Relaxed point defects in MgSiO3 (Pbca)

Each is one defect in a periodic cell, named by the atoms that it adds and removes. Nearby atoms may have rearranged, and its site needn't be the most stable one. Unless it was free, the lattice is the bulk crystal's, which may come from another functional.

Pb in place of one Si atom (Mg32O96PbSi31), loosely relaxed in r2SCAN:
160
Lattice="-5.1742 0 8.8111 5.1742 0 8.8111 0 18.238 0" pbc="T T T"
Mg 0.744 2.27 1.371
O 0.165 12.453 1.397
Si 0.249 14.066 1.383
O 0.559 17.269 1.684
O 0.895 5.537 1.981
O -0.877 14.638 2.446
O -0.546 8.157 2.712
O 1.584 1.135 2.961
O -0.135 3.35 3.015
Si -0.227 4.964 3.045
Si 1.044 8.624 2.974
O 1.033 10.245 2.989
Mg -0.705 11.364 3.035
Si 1.549 17.747 2.957
O 0.96 17.004 4.237
Mg -1.819 6.889 4.306
O 1.624 7.882 4.257
Mg -0.767 16.002 4.285
O 2.418 3.479 4.368
O 0.211 12.522 4.364
O -2.392 14.782 4.419
Mg 0.795 2.234 4.491
O -0.188 5.671 4.47
Mg 1.848 11.352 4.505
O -0.966 1.252 4.619
O -1.611 10.339 4.56
Mg 1.871 15.925 5.733
Mg -3.314 15.962 5.747
Si -1.725 0.502 5.809
Si -2.818 4.202 5.795
Si 2.365 4.166 5.804
O -2.74 5.813 5.809
O 2.434 5.781 5.833
Mg 0.727 6.862 5.786
O -1.005 7.983 5.829
Si -1.024 9.606 5.844
Si 0.241 13.251 5.776
O 0.133 14.856 5.757
O -1.619 17.118 5.779
O 2.117 1.113 5.853
O -3.331 0.945 5.979
O 0.566 10.076 6.108
O -3.463 12.688 6.347
O 1.711 12.685 6.339
O 0.899 3.572 6.363
O -0.881 12.686 6.846
O 3.488 3.619 6.888
O -1.706 3.657 6.869
O -2.02 10.082 7.111
O 3.15 10.078 7.112
O -1.075 1.033 7.231
Si -4.205 0.498 7.346
Si -0.23 4.164 7.42
O -0.13 5.774 7.438
O -3.591 7.989 7.406
O 1.577 7.984 7.405
Si -3.609 9.609 7.378
Si 1.561 9.606 7.377
Si 2.844 13.243 7.399
Si -2.343 13.262 7.41
O -2.452 14.875 7.394
O 2.784 14.85 7.385
Mg -0.735 15.877 7.447
O 1.007 16.798 7.358
O -4.172 17.111 7.395
Pb 0.916 0.555 7.464
Mg -1.862 6.853 7.458
Mg 3.312 6.869 7.459
O -3.611 1.262 8.609
Mg -1.877 2.248 8.699
O -4.195 10.349 8.658
O 0.974 10.342 8.659
Mg -0.743 11.353 8.706
Mg 4.436 11.354 8.703
Mg 3.443 2.342 8.761
O -0.161 3.371 8.803
O -2.788 5.682 8.799
O 2.412 5.707 8.819
O -2.374 12.548 8.832
O 2.796 12.532 8.823
O 0.195 14.698 8.773
O -4.971 14.792 8.779
O 5.036 3.507 8.851
Mg -4.408 6.891 8.925
Mg 0.767 6.886 8.934
Mg 1.871 15.872 8.919
Mg -3.348 16.001 8.911
O 1.855 1.288 9.016
O -0.959 7.88 8.971
O 4.222 7.894 8.972
O -1.6 16.965 8.973
O 3.546 17.003 8.956
O -1.006 1.128 10.207
O 4.219 1.15 10.25
O -2.719 3.348 10.221
Si -2.825 4.963 10.219
Si 2.37 5.006 10.247
O -1.563 10.244 10.222
O 3.618 10.25 10.226
Mg -3.291 11.375 10.172
Mg 1.885 11.365 10.174
O 0.163 12.419 10.24
Si 0.244 14.028 10.209
Si -1.036 17.74 10.247
Si 4.143 17.764 10.228
Mg 0.731 2.334 10.272
O 2.479 3.404 10.286
Si -1.545 8.624 10.25
Si 3.632 8.629 10.253
O -3.134 8.146 10.517
O 2.042 8.158 10.516
O 0.561 17.289 10.495
O 1.715 14.62 10.741
O 0.886 5.555 10.778
O -3.46 14.635 10.752
O -1.697 5.544 11.272
O 3.49 5.581 11.311
O -0.871 14.627 11.262
O -0.545 8.157 11.519
O -2.035 17.27 11.511
O 3.148 17.29 11.498
O 1.599 1.142 11.84
O -0.144 3.365 11.827
Si -0.237 4.978 11.84
Si 1.043 8.63 11.785
O 1.031 10.25 11.809
O -2.422 12.444 11.801
O 2.757 12.446 11.804
Si -2.338 14.056 11.81
Si 2.838 14.058 11.816
Si 1.556 17.758 11.768
Mg -1.849 2.26 11.858
Mg 3.326 2.268 11.871
Mg -0.704 11.366 11.856
O 0.969 16.972 13.024
Mg -1.836 6.875 13.125
O 1.631 7.892 13.065
Mg -0.75 15.979 13.092
O 2.408 3.467 13.196
O 0.215 12.554 13.18
O -2.376 14.775 13.228
O -0.872 1.201 13.289
Mg 0.789 2.253 13.346
O -0.199 5.693 13.258
Mg 1.85 11.361 13.321
O -1.609 10.348 13.373
Si -1.526 0.502 14.561
Mg 0.723 6.882 14.583
O -1.016 7.988 14.632
Si 0.249 13.27 14.601
O 0.154 14.882 14.617
O -1.577 17.113 14.598
Si -1.026 9.609 14.656
O 0.565 10.075 14.921
O 0.892 3.626 15.16
O -0.867 12.669 15.657
O -0.612 0.97 15.894
Si -0.215 4.205 16.23
O -0.141 5.814 16.214
Mg -0.719 15.974 16.248

Pb in place of one Si atom (Mg32O96PbSi31, charge +2), loosely relaxed in r2SCAN:
160
Lattice="-5.1742 0 8.8111 5.1742 0 8.8111 0 18.238 0" pbc="T T T"
Mg 0.713 2.295 1.357
O 0.2 12.316 1.37
Si 0.326 13.899 1.417
O 0.61 17.263 1.688
O 0.882 5.536 1.944
O -0.972 14.588 2.088
O -0.562 8.125 2.715
O 1.582 1.173 2.962
O -0.156 3.342 2.984
Si -0.239 4.957 3.006
Si 1.043 8.564 2.96
O 1.03 10.188 2.989
Mg -0.719 11.236 2.955
Si 1.609 17.805 2.959
O 0.302 12.555 4.065
O 1.636 7.847 4.244
O 1.026 17.085 4.243
Mg -1.838 6.845 4.294
Mg -0.772 16.343 4.311
O 2.39 3.449 4.378
O -0.199 5.664 4.431
O -2.205 14.72 4.352
Mg 0.748 2.281 4.505
Mg 1.794 11.283 4.538
O -0.972 1.247 4.561
O -1.577 10.478 4.647
Pb -0.733 13.441 5.523
Si -2.828 4.17 5.795
Si 2.347 4.162 5.8
O -2.736 5.781 5.811
O 2.443 5.772 5.815
Mg 0.722 6.834 5.76
O -1.022 7.997 5.792
O 0.054 15.251 5.814
Mg -3.333 16.047 5.773
Mg 1.856 15.999 5.766
O -1.674 17.198 5.842
Si -1.594 0.582 5.866
Si -0.991 9.604 5.867
O -3.193 1.021 6.114
O 2.015 0.992 6.094
O 0.61 10.043 6.097
O 0.879 3.584 6.348
O 1.542 12.494 6.597
O -3.681 12.81 6.552
O -1.71 3.585 6.859
O 3.469 3.583 6.862
O -0.569 0.998 7.124
O -1.982 10.116 7.133
O 3.195 10.057 7.141
O 0.234 12.523 7.238
O -2.407 14.935 7.339
Si -4.176 0.532 7.378
Si 1.031 0.541 7.379
Si -0.242 4.166 7.408
O -0.153 5.777 7.383
Mg -1.865 6.839 7.439
Mg 3.31 6.829 7.441
O -3.576 7.991 7.383
O 1.591 7.955 7.392
Si -3.578 9.604 7.361
Si 1.594 9.568 7.388
O 2.714 14.89 7.45
O -4.2 17.119 7.413
O 1.043 17.157 7.432
Si 2.763 13.282 7.5
Mg -0.709 16.077 7.488
Si -3.148 13.607 7.884
O -4.18 10.352 8.631
O -4.5 14.401 8.648
O -3.557 1.212 8.674
O 1.632 1.26 8.663
Mg -1.843 2.284 8.711
Mg 3.334 2.286 8.697
O 1.011 10.3 8.676
Mg 4.374 11.188 8.69
Mg -0.719 11.332 8.72
O 4.983 3.443 8.825
O -0.199 3.458 8.833
O -2.779 5.678 8.779
O 2.398 5.658 8.776
O -2.342 12.618 8.824
O 0.164 14.864 8.828
Mg 0.754 6.837 8.902
Mg -4.411 6.856 8.898
O -0.951 7.88 8.944
O 2.877 12.563 8.911
Mg 1.804 16.04 8.948
O 4.222 7.868 8.958
Mg -3.36 16.272 9.019
O 3.642 16.895 8.985
O -1.604 17.073 8.971
O 4.167 1.112 10.193
O -0.998 1.173 10.23
Mg 0.72 2.302 10.17
O 2.444 3.342 10.227
O -2.742 3.351 10.212
Si -2.825 4.965 10.201
Si 2.353 4.956 10.202
Si -1.545 8.595 10.231
Si 3.612 8.558 10.249
O -1.55 10.229 10.211
O 3.581 10.189 10.233
Mg -3.271 11.264 10.198
Mg 1.857 11.336 10.174
O 0.157 12.462 10.225
Si 0.178 14.079 10.209
Si 4.18 17.742 10.228
Si -0.987 17.803 10.248
O -3.137 8.132 10.489
O 2.024 8.103 10.502
O 0.594 17.301 10.498
O 0.883 5.53 10.745
O 1.629 14.665 10.816
O -3.538 14.614 10.898
O -1.703 5.532 11.268
O 3.469 5.536 11.267
O -0.945 14.632 11.282
O -0.56 8.133 11.508
O -1.99 17.292 11.506
O 3.19 17.264 11.518
Si 2.846 14.027 11.661
O 1.59 1.133 11.824
Mg -1.867 2.308 11.848
O -0.145 3.349 11.806
Si -0.233 4.962 11.814
Si 1.028 8.584 11.761
O 1.011 10.217 11.77
Mg -0.721 11.345 11.844
O -2.428 12.415 11.828
O 2.772 12.426 11.799
Si 1.584 17.762 11.776
Mg 3.3 2.29 11.851
Si -2.365 14.024 11.906
Mg -0.788 16.041 13.047
O 1.003 16.95 13.021
Mg -1.827 6.842 13.114
O 1.637 7.904 13.063
O 2.392 3.451 13.187
O -0.18 5.68 13.233
O 0.264 12.562 13.154
Mg 0.745 2.283 13.322
Mg 1.762 11.23 13.294
O -2.367 14.75 13.322
O -0.963 1.237 13.356
O -1.604 10.365 13.395
Si 0.11 13.309 14.542
Si -1.577 0.525 14.636
Mg 0.726 6.848 14.571
O -0.994 7.98 14.619
O 0.134 14.93 14.6
O -1.585 17.129 14.596
Si -1.003 9.593 14.652
O 0.599 10.096 14.894
O 0.877 3.594 15.152
O -1.109 12.727 15.471
O -0.592 0.962 15.927
Mg -0.784 16.058 16.136
Si -0.239 4.168 16.218
O -0.144 5.779 16.204

Pb in place of one Si atom (Mg32O96PbSi31, charge -2), loosely relaxed in r2SCAN:
160
Lattice="-5.1742 0 8.8111 5.1742 0 8.8111 0 18.238 0" pbc="T T T"
Mg 0.724 2.286 1.396
O 0.178 12.448 1.397
Si 0.26 14.069 1.373
O -0.896 1.132 1.541
O 0.592 17.244 1.669
O 0.899 5.535 1.99
O -0.87 14.622 2.432
O -0.53 8.172 2.702
O 1.581 1.136 2.922
Si 1.057 8.637 2.975
O 1.048 10.257 2.994
Mg -0.687 11.379 3.031
Si 1.557 17.748 2.952
O -0.134 3.345 3.053
Si -0.226 4.951 3.053
O 0.939 16.996 4.207
O 2.416 3.537 4.308
Mg -1.834 6.862 4.311
O 1.631 7.896 4.26
Mg -0.786 16.035 4.287
O 0.22 12.515 4.375
O -2.378 14.738 4.428
Mg 0.81 2.141 4.544
O -0.193 5.703 4.457
Mg 1.866 11.381 4.512
O -1.603 10.339 4.556
O -1.024 1.287 4.732
O 2.231 1.116 5.588
O 0.138 14.869 5.738
Mg -3.315 15.967 5.741
O -1.673 17.105 5.718
Si -2.822 4.195 5.816
Si 2.369 4.188 5.758
O -2.744 5.815 5.828
O 2.447 5.813 5.815
Mg 0.723 6.851 5.79
O -1.011 7.982 5.825
Si -1.026 9.603 5.843
Si 0.255 13.279 5.775
Mg 1.848 16.035 5.764
Si -1.833 0.492 5.885
O 0.561 10.069 6.116
O 0.897 3.675 6.32
O 1.722 12.693 6.34
O -3.447 12.686 6.358
O 3.488 3.637 6.825
O -0.864 12.69 6.846
O -1.691 3.658 6.865
O -2.027 10.077 7.104
O 3.144 10.07 7.104
Si -4.238 0.524 7.321
O 1.001 16.903 7.33
O -1.553 0.814 7.413
Pb 0.84 0.842 7.373
Si -0.222 4.159 7.428
O -3.598 7.986 7.417
O 1.573 7.981 7.418
Si -3.611 9.605 7.381
Si 1.559 9.601 7.382
Si -2.32 13.292 7.409
Si 2.849 13.274 7.405
O -2.43 14.894 7.38
O 2.795 14.868 7.393
Mg -0.718 16.01 7.437
O -4.17 17.126 7.398
O -0.144 5.784 7.452
Mg -1.867 6.844 7.465
Mg 3.302 6.851 7.455
O -3.759 1.318 8.618
Mg -1.919 2.177 8.718
O 0.98 10.347 8.662
O -4.188 10.352 8.662
Mg -0.719 11.396 8.702
Mg 4.45 11.38 8.696
Mg 3.431 2.163 8.8
O -0.16 3.39 8.824
O -2.795 5.696 8.811
O 2.411 5.705 8.823
O 2.805 12.528 8.816
O -2.359 12.556 8.824
O 0.204 14.72 8.757
O -4.944 14.758 8.753
O 4.944 3.514 8.879
Mg -4.426 6.861 8.926
Mg 0.758 6.854 8.944
Mg -3.37 16.037 8.906
Mg 1.826 16.068 8.853
O -0.952 7.892 8.97
O 4.22 7.897 8.967
O 3.627 16.96 8.97
O -1.619 16.881 9.059
O 1.944 1.036 9.183
O -1.024 1.109 10.233
Mg 0.783 2.215 10.233
O -2.727 3.35 10.213
Si -2.819 4.955 10.223
Si 2.375 4.973 10.241
Si -1.532 8.639 10.247
Si 3.642 8.637 10.25
O -1.548 10.26 10.215
O 3.63 10.257 10.215
Mg -3.273 11.397 10.169
Mg 1.897 11.387 10.171
O 0.178 12.438 10.233
Si 0.259 14.062 10.193
Si 4.161 17.755 10.239
O 2.474 3.382 10.295
Si -1.029 17.721 10.27
O -3.117 8.163 10.524
O 2.056 8.169 10.527
O 0.548 17.25 10.536
O 0.898 5.561 10.778
O -3.456 14.62 10.757
O 1.72 14.616 10.752
O -1.682 5.553 11.258
O 3.496 5.573 11.301
O -0.861 14.618 11.268
O -0.533 8.173 11.515
O 3.164 17.252 11.497
O -2.025 17.266 11.553
O -0.131 3.353 11.812
Si -0.226 4.955 11.827
Si 1.054 8.639 11.79
O 1.043 10.258 11.815
O 2.77 12.437 11.79
O -2.408 12.451 11.808
Si -2.332 14.072 11.822
Si 2.845 14.059 11.807
Si 1.575 17.742 11.771
O 1.642 1.118 11.871
Mg -1.83 2.213 11.884
Mg 3.338 2.233 11.914
Mg -0.687 11.392 11.853
O 0.996 16.913 13.006
Mg -1.834 6.86 13.111
O 1.63 7.895 13.073
Mg -0.751 15.999 13.082
O -0.747 1.124 13.195
O 2.39 3.504 13.197
O -0.193 5.691 13.242
O 0.228 12.538 13.197
O -2.385 14.781 13.241
Mg 0.819 2.225 13.325
Mg 1.874 11.388 13.32
O -1.602 10.351 13.369
Si -1.487 0.494 14.469
Mg 0.713 6.856 14.589
O -1.012 7.986 14.623
Si 0.262 13.27 14.613
O 0.163 14.872 14.619
O -1.523 17.093 14.574
O 1.697 0.928 14.694
Si -1.026 9.606 14.652
O 0.56 10.072 14.929
O 0.902 3.635 15.211
O -0.861 12.666 15.663
O -0.656 0.971 15.861
Si -0.251 4.185 16.247
O -0.153 5.806 16.223
Mg -0.717 16.003 16.231

Pb in place of one Si atom (Mg32O96PbSi31, charge -1, atomic moments summing to 0.9 μB), loosely relaxed in r2SCAN:
160
Lattice="-5.1742 0 8.8111 5.1742 0 8.8111 0 18.238 0" pbc="T T T"
Mg 0.731 2.271 1.378
O 0.176 12.451 1.398
Si 0.259 14.068 1.377
O 0.576 17.254 1.677
O 0.895 5.535 1.985
O -0.87 14.632 2.434
O -0.534 8.163 2.708
O 1.582 1.134 2.937
O -0.135 3.345 3.031
Si 1.054 8.63 2.976
O 1.044 10.25 2.994
Mg -0.693 11.373 3.033
Si 1.555 17.745 2.954
Si -0.227 4.956 3.05
O 0.949 17.003 4.224
O 2.416 3.51 4.337
Mg -1.825 6.877 4.307
O 1.628 7.886 4.26
Mg -0.779 16.028 4.292
O 0.219 12.519 4.368
O -2.385 14.769 4.417
Mg 0.807 2.187 4.507
O -0.19 5.682 4.466
Mg 1.859 11.367 4.51
O -1.605 10.341 4.557
O -0.993 1.269 4.674
O 2.171 1.131 5.707
O 0.134 14.863 5.745
Mg -3.314 15.966 5.746
Si -1.789 0.508 5.846
Si -2.824 4.201 5.802
Si 2.362 4.171 5.784
O -2.746 5.816 5.814
O 2.436 5.79 5.829
Mg 0.723 6.856 5.79
O -1.007 7.982 5.827
Si -1.024 9.604 5.843
Si 0.25 13.265 5.774
Mg 1.859 15.977 5.753
O -1.649 17.119 5.759
O -3.422 0.929 5.924
O 0.564 10.072 6.114
O 0.895 3.607 6.345
O 1.719 12.689 6.337
O -3.451 12.69 6.353
O -0.869 12.688 6.846
O 3.482 3.623 6.864
O -1.704 3.673 6.868
O -2.023 10.078 7.107
O 3.147 10.072 7.108
Si -4.239 0.509 7.33
O -1.331 0.972 7.319
Pb 0.87 0.674 7.414
Si -0.229 4.161 7.423
O -0.133 5.778 7.444
O -3.594 7.986 7.412
O 1.575 7.982 7.412
Si -3.609 9.606 7.381
Si 1.561 9.603 7.381
Si -2.327 13.279 7.41
Si 2.85 13.253 7.402
O -2.437 14.887 7.387
O 2.794 14.852 7.392
Mg -0.72 15.942 7.444
O 1.014 16.838 7.352
O -4.177 17.119 7.397
Mg -1.865 6.847 7.461
Mg 3.306 6.859 7.459
O -3.685 1.285 8.606
Mg -1.902 2.22 8.714
O -4.188 10.35 8.662
O 0.978 10.344 8.662
Mg -0.728 11.375 8.705
Mg 4.448 11.367 8.701
Mg 3.431 2.26 8.773
O -0.16 3.375 8.809
O -2.792 5.688 8.805
O 2.412 5.708 8.824
O 2.802 12.524 8.818
O -2.363 12.553 8.829
O 0.191 14.703 8.767
O -4.95 14.774 8.763
O 4.992 3.507 8.862
Mg -4.417 6.875 8.925
Mg 0.763 6.872 8.938
Mg -3.356 16.022 8.906
Mg 1.849 15.953 8.884
O -0.956 7.884 8.97
O 4.223 7.895 8.97
O -1.612 16.937 9.009
O 3.587 16.975 8.967
O 1.9 1.16 9.104
O -1.02 1.123 10.226
O -2.727 3.348 10.217
Si -2.825 4.959 10.222
Si 2.372 4.991 10.246
Si -1.536 8.632 10.249
O -1.553 10.252 10.218
O 3.628 10.254 10.223
Mg -3.278 11.386 10.172
Mg 1.894 11.376 10.174
O 0.174 12.428 10.241
Si 0.251 14.044 10.203
Si 4.154 17.753 10.234
O 4.243 1.137 10.294
Mg 0.753 2.277 10.251
O 2.477 3.395 10.289
Si 3.641 8.634 10.253
Si -1.032 17.735 10.258
O -3.122 8.153 10.523
O 2.053 8.164 10.523
O 0.552 17.272 10.521
O 1.721 14.622 10.738
O 0.891 5.558 10.778
O -3.454 14.628 10.755
O -1.691 5.546 11.266
O 3.492 5.576 11.31
O -0.863 14.623 11.271
O -0.534 8.165 11.514
O -2.03 17.267 11.531
O 3.157 17.272 11.501
O -0.136 3.359 11.818
Si -0.233 4.966 11.834
Si 1.052 8.636 11.788
O 1.041 10.255 11.813
O -2.412 12.448 11.806
O 2.766 12.447 11.796
Si -2.333 14.065 11.819
Si 2.845 14.064 11.807
Si 1.564 17.749 11.772
O 1.621 1.13 11.853
Mg -1.84 2.239 11.867
Mg 3.331 2.25 11.889
Mg -0.693 11.379 11.857
O 0.983 16.943 13.019
Mg -1.839 6.861 13.122
O 1.632 7.894 13.07
Mg -0.751 15.991 13.091
O -0.811 1.163 13.24
O 2.4 3.482 13.197
O 0.225 12.547 13.19
O -2.381 14.78 13.237
Mg 0.805 2.235 13.336
O -0.198 5.691 13.251
Mg 1.866 11.379 13.319
O -1.603 10.349 13.371
Si -1.516 0.502 14.511
Mg 0.717 6.871 14.584
O -1.016 7.985 14.628
Si 0.259 13.271 14.608
O 0.159 14.878 14.62
O -1.553 17.107 14.583
Si -1.025 9.606 14.654
O 0.562 10.071 14.928
O 0.892 3.631 15.18
O -0.859 12.665 15.66
O -0.646 0.973 15.878
Si -0.235 4.193 16.237
O -0.149 5.808 16.218
Mg -0.719 15.985 16.242

Pb in place of one Si atom (Mg32O96PbSi31, charge +1, atomic moments summing to 0.9 μB), loosely relaxed in r2SCAN:
160
Lattice="-5.1742 0 8.8111 5.1742 0 8.8111 0 18.238 0" pbc="T T T"
O 0.098 12.425 1.304
Mg 0.712 2.279 1.363
Si 0.242 14.035 1.357
O 0.575 17.287 1.697
O 0.874 5.532 1.94
O -0.89 14.633 2.388
O -0.568 8.141 2.691
Si 1.036 8.575 2.947
Mg -0.755 11.246 2.93
O 1.573 1.18 2.966
O -0.162 3.347 2.99
Si -0.248 4.957 3.005
O 1.034 10.192 2.959
Si 1.574 17.801 2.954
O 0.389 12.475 3.908
O 1.617 7.855 4.239
Mg -1.836 6.868 4.29
Mg -0.81 16.245 4.29
O 0.976 17.114 4.253
O 2.381 3.452 4.384
O -0.201 5.674 4.426
Mg 0.747 2.26 4.507
Mg 1.915 11.295 4.484
O -2.244 14.736 4.473
O -0.982 1.271 4.576
O -1.584 10.407 4.59
Pb 0.022 13.388 5.583
Si -2.835 4.174 5.8
Si 2.336 4.168 5.805
O -2.738 5.784 5.808
O 2.428 5.778 5.817
Mg 0.714 6.853 5.765
O -1.013 7.987 5.795
Mg -3.294 15.973 5.794
Mg 1.883 16.093 5.778
O -1.66 17.193 5.845
Si -1.594 0.567 5.867
Si -1.022 9.605 5.853
O 0.088 15.326 5.877
O -3.184 1.038 6.121
O 2.025 0.978 6.118
O 0.565 10.089 6.106
O 1.904 12.554 6.22
O 0.87 3.593 6.357
O -3.444 12.733 6.4
O -1.717 3.6 6.868
O 3.457 3.593 6.869
O -0.571 1.005 7.129
O -2.03 10.046 7.116
O 3.166 10.068 7.101
O -0.985 12.601 7.158
Si 2.858 13.249 7.339
Si -4.16 0.513 7.387
Si 1.026 0.541 7.399
Si -0.25 4.175 7.417
O -0.155 5.786 7.397
Mg 3.299 6.847 7.436
Mg -1.87 6.856 7.439
O -3.607 7.956 7.392
O 1.57 7.991 7.395
Si -3.61 9.575 7.379
Si 1.567 9.613 7.369
O 2.728 14.865 7.374
O -4.168 17.126 7.402
O -2.436 14.913 7.461
Mg -0.741 16.077 7.533
O 1.032 17.166 7.473
Si -2.429 13.298 7.569
Mg 4.421 11.306 8.629
O -3.561 1.242 8.671
O 1.613 1.296 8.668
Mg -1.84 2.255 8.715
Mg 3.339 2.265 8.706
O -4.2 10.308 8.663
O 0.977 10.358 8.654
O -0.206 3.462 8.841
O 4.977 3.45 8.833
O -2.777 5.677 8.785
O 2.384 5.675 8.783
Mg -0.772 11.363 8.759
O 2.743 12.521 8.775
O -4.955 14.798 8.762
O 0.196 14.831 8.834
Mg -4.423 6.856 8.907
Mg 0.754 6.876 8.913
O 4.206 7.86 8.949
Mg 1.844 15.985 8.912
O -0.962 7.885 8.951
O -2.517 12.608 8.996
Mg -3.37 16.049 8.957
O 3.569 16.979 8.975
O -1.649 17.05 9.003
O 4.153 1.135 10.215
O -1.01 1.163 10.238
Mg 0.712 2.286 10.191
O 2.434 3.35 10.229
O -2.741 3.351 10.217
Si -2.829 4.961 10.207
Si 2.34 4.96 10.207
Si -1.552 8.61 10.24
Si 3.609 8.593 10.224
O -1.57 10.234 10.226
O 3.584 10.218 10.179
Mg -3.339 11.323 10.221
Mg 1.863 11.371 10.172
O 0.162 12.471 10.235
Si 0.238 14.087 10.244
Si 4.154 17.753 10.239
Si -1.023 17.782 10.27
O -3.135 8.112 10.494
O 2.022 8.131 10.498
O 0.56 17.296 10.527
O 0.873 5.532 10.755
O -3.48 14.603 10.759
O 1.698 14.65 10.826
O -1.712 5.532 11.275
O 3.461 5.54 11.267
O -0.886 14.652 11.315
O -0.551 8.141 11.505
O -2.016 17.306 11.539
O 3.168 17.283 11.53
O 1.573 1.135 11.828
O -0.151 3.348 11.818
Si -0.243 4.959 11.823
Si 1.033 8.612 11.771
O 1.04 10.238 11.792
O -2.36 12.434 11.811
O 2.76 12.441 11.807
Si -2.358 14.045 11.829
Si 2.865 14.056 11.82
Si 1.563 17.752 11.793
Mg -1.87 2.284 11.858
Mg 3.296 2.272 11.851
Mg -0.681 11.367 11.855
Mg -1.835 6.861 13.11
O 1.626 7.889 13.058
Mg -0.759 15.991 13.093
O 0.998 16.962 13.055
O 2.388 3.453 13.191
O -0.195 5.679 13.241
O 0.231 12.535 13.221
O -2.468 14.808 13.238
Mg 0.75 2.254 13.341
O -1.564 10.298 13.344
Mg 1.833 11.326 13.332
O -0.972 1.248 13.381
Mg 0.718 6.85 14.577
O -1.011 7.961 14.631
Si -1.009 9.578 14.646
Si 0.278 13.279 14.628
O 0.16 14.891 14.601
O -1.554 17.119 14.627
Si -1.559 0.51 14.662
O 0.575 10.065 14.921
O 0.869 3.603 15.154
O -0.793 12.712 15.738
O -0.577 0.978 15.941
Si -0.249 4.168 16.222
O -0.157 5.777 16.211
Mg -0.713 15.973 16.244
